Relaxed point defects in Ni4SiGe (P21/m)

Each is one defect in a periodic cell, named by the atoms that it adds and removes. Nearby atoms may have rearranged, and its site needn't be the most stable one. Unless it was free, the lattice is the bulk crystal's, which may come from another functional.

One interstitial C atom (CGe8Ni32Si8), relaxed in r2SCAN with the lattice free:
49
Lattice="-5.0287 0.0057 7.1023 -10.0898 -0.0301 -0.0755 5.0229 -7.513 0.0164" pbc="T T T"
Ni -8.403 -0.997 0.339
Ni -3.425 -4.702 0.405
Ni 1.633 -4.712 0.458
Ni -3.436 -0.955 0.453
Ge -6.122 -4.71 0.768
Ge -1.072 -4.712 0.791
Ge -6.094 -0.967 0.766
Ge -1.11 -0.955 0.797
Ni -4.854 -6.644 1.409
Ni 0.217 -6.594 1.518
Ni -4.822 -2.837 1.492
Ni 0.228 -2.842 1.491
Ni -2.369 -6.471 1.931
Ni -7.373 -2.894 2.072
Ni -2.327 -2.809 2.124
Ni 2.701 -6.563 2.161
Si -8.753 -1.034 2.564
Si -8.675 -4.735 2.675
Si -3.611 -4.654 2.71
Si -3.586 -0.936 2.74
Ni -5.894 -4.734 3.097
Ni -10.964 -0.97 3.066
Ni -0.864 -4.685 3.151
Ni -5.871 -1.014 3.152
C -7.556 -0.015 3.508
Ni -4.218 -6.529 3.88
Ni -9.225 -2.859 3.881
Ni -4.194 -2.81 3.935
Ni 0.876 -6.573 3.966
Si -6.502 -6.607 4.292
Si -6.477 -2.89 4.323
Si -1.414 -2.809 4.358
Si -1.335 -6.509 4.468
Ni -7.761 -4.734 4.909
Ni -12.789 -0.981 4.872
Ni -2.715 -4.649 4.96
Ni -7.72 -1.073 5.101
Ni -10.317 -4.702 5.541
Ni -5.266 -4.707 5.54
Ni -10.306 -0.949 5.514
Ni -5.235 -0.899 5.623
Ge -8.979 -6.589 6.236
Ge -9.016 -2.831 6.241
Ge -3.994 -6.577 6.266
Ge -3.966 -2.833 6.264
Ni -6.653 -6.589 6.58
Ni -11.721 -2.831 6.575
Ni -6.663 -2.842 6.627
Ni -1.685 -6.546 6.693
